Relaxed crystal structures

ReRuIr2 (P-6m2), relaxed in r2SCAN:
{"group": "P-6m2", "cell": {"a": 2.736, "c": 8.702}, "sites": [["Re", "1a", 0, 0, 0], ["Ru", "1b", 0, 0, 0.5], ["Ir", "2h", "1/3", "2/3", 0.2481]]}

ReRuIr2 (Cmcm), relaxed in r2SCAN:
{"group": "Cmcm", "cell": {"a": 5.451, "b": 9.504, "c": 4.338}, "sites": [["Re", "4c", 0, 0.3316, 0.25], ["Ru", "4c", 0, 0.8323, 0.25], ["Ir", "8g", 0.2503, 0.0841, 0.25]]}

WRuIr2 (Cmcm), relaxed in r2SCAN:
{"group": "Cmcm", "cell": {"a": 5.468, "b": 9.55, "c": 4.373}, "sites": [["W", "4c", 0, 0.3315, 0.25], ["Ru", "4c", 0, 0.8339, 0.25], ["Ir", "8g", 0.2484, 0.0837, 0.25]]}

ReRu2Ir5 (P4/mmm), relaxed in r2SCAN:
{"group": "P4/mmm", "cell": {"a": 3.832, "c": 7.661}, "sites": [["Re", "1a", 0, 0, 0], ["Ir", "1c", 0.5, 0.5, 0], ["Ru", "1b", 0, 0, 0.5], ["Ru", "1d", 0.5, 0.5, 0.5], ["Ir", "4i", 0, 0.5, 0.25]]}

ReIr7 (P4/mmm), relaxed in r2SCAN:
{"group": "P4/mmm", "cell": {"a": 3.848, "c": 7.689}, "sites": [["Re", "1a", 0, 0, 0], ["Ir", "1c", 0.5, 0.5, 0], ["Ir", "1b", 0, 0, 0.5], ["Ir", "1d", 0.5, 0.5, 0.5], ["Ir", "4i", 0, 0.5, 0.2463]]}

ReRu2OsIr4 (Amm2), relaxed in r2SCAN:
{"group": "Amm2", "cell": {"a": 4.331, "b": 5.453, "c": 9.491}, "sites": [["Re", "2a", 0, 0, 0.3325], ["Ru", "2a", 0, 0, 0.8327], ["Ir", "4d", 0, 0.2506, 0.0848], ["Os", "2b", 0.5, 0, 0.6687], ["Ru", "2b", 0.5, 0, 0.1676], ["Ir", "4e", 0.5, 0.249, 0.9175]]}

Re2Ru3Ir7 (Amm2), relaxed in r2SCAN:
{"group": "Amm2", "cell": {"a": 8.68, "b": 8.202, "c": 4.736}, "sites": [["Ru", "2a", 0, 0, 0.3333], ["Ir", "4d", 0, 0.333, 0.3318], ["Re", "4c", 0.252, 0, -0.0018], ["Ir", "8f", 0.2519, 0.3334, -0.0017], ["Ir", "2b", 0.5, 0, 0.3312], ["Ru", "4e", 0.5, 0.3336, 0.3319]]}

ReRuOsIr (Amm2), relaxed in r2SCAN:
{"group": "Amm2", "cell": {"a": 4.333, "b": 5.463, "c": 9.475}, "sites": [["Re", "2a", 0, 0, 0.3325], ["Ru", "2a", 0, 0, 0.8318], ["Ir", "4d", 0, 0.2502, 0.0842], ["Re", "2b", 0.5, 0, 0.668], ["Ru", "2b", 0.5, 0, 0.1665], ["Os", "4e", 0.5, 0.2504, 0.916]]}

Re2Ru3Os2Ir5 (Amm2), relaxed in r2SCAN:
{"group": "Amm2", "cell": {"a": 8.658, "b": 8.207, "c": 4.734}, "sites": [["Ru", "2a", 0, 0, 0.3333], ["Os", "4d", 0, 0.3333, 0.3339], ["Re", "4c", 0.248, 0, -0.0006], ["Ir", "8f", 0.2484, 0.3335, 0.0003], ["Ir", "2b", 0.5, 0, 0.3331], ["Ru", "4e", 0.5, 0.3331, 0.3338]]}

Re2Ru3Os3Ir4 (Amm2), relaxed in r2SCAN:
{"group": "Amm2", "cell": {"a": 8.651, "b": 8.201, "c": 4.735}, "sites": [["Ru", "2a", 0, 0, 0.3333], ["Os", "4d", 0, 0.3332, 0.3334], ["Re", "4c", 0.25, 0, 0.0003], ["Ir", "8f", 0.25, 0.3333, 0.0002], ["Os", "2b", 0.5, 0, 0.3341], ["Ru", "4e", 0.5, 0.3334, 0.3335]]}

Re2Ru3Os2Ir5 (Pm), relaxed in r2SCAN:
{"group": "Pm", "cell": {"a": 8.181, "b": 4.332, "c": 4.743, "beta": 89.96}, "sites": [["Ir", "1a", 0, 0, 0], ["Ir", "1b", -0.0015, 0.5, 0.3355], ["Re", "1a", 0.1651, 0, 0.5049], ["Ru", "1b", 0.168, 0.5, 0.8331], ["Ir", "1a", 0.331, 0, 0.0019], ["Ir", "1b", 0.3346, 0.5, 0.3388], ["Ru", "1a", 0.5002, 0, 0.5087], ["Re", "1b", 0.4995, 0.5, 0.838], ["Ir", "1a", 0.6664, 0, 0.007], ["Os", "1b", 0.667, 0.5, 0.3422], ["Os", "1a", 0.8322, 0, 0.5048], ["Ru", "1b", 0.8308, 0.5, 0.8348]]}

Re2Ru3Os2Ir5 (Amm2), relaxed in r2SCAN:
{"group": "Amm2", "cell": {"a": 8.757, "b": 8.17, "c": 4.714}, "sites": [["Ru", "2a", 0, 0, 0.3333], ["Os", "4d", 0, 0.3332, 0.3322], ["Re", "4c", 0.2473, 0, -0.0026], ["Ir", "8f", 0.2485, 0.3313, -0.0016], ["Ir", "2b", 0.5, 0, 0.6646], ["Ru", "4e", 0.5, 0.3333, 0.6655]]}

RuOs2Ir (Amm2), relaxed in r2SCAN:
{"group": "Amm2", "cell": {"a": 8.739, "b": 8.146, "c": 4.704}, "sites": [["Ru", "2a", 0, 0, 0.3333], ["Os", "4d", 0, 0.3331, 0.3304], ["Ir", "4c", 0.2486, 0, -0.0013], ["Os", "8f", 0.2478, 0.3305, -0.0014], ["Ir", "2b", 0.5, 0, 0.6622], ["Ru", "4e", 0.5, 0.3329, 0.6657]]}

RuOs2Ir (Amm2), relaxed in r2SCAN:
{"group": "Amm2", "cell": {"a": 8.63, "b": 8.184, "c": 4.729}, "sites": [["Ru", "2a", 0, 0, 0.3333], ["Os", "4d", 0, 0.3321, 0.3299], ["Ir", "4c", 0.2487, 0, -0.0027], ["Os", "8f", 0.2481, 0.333, -0.0017], ["Ir", "2b", 0.5, 0, 0.3343], ["Ru", "4e", 0.5, 0.3314, 0.3297]]}
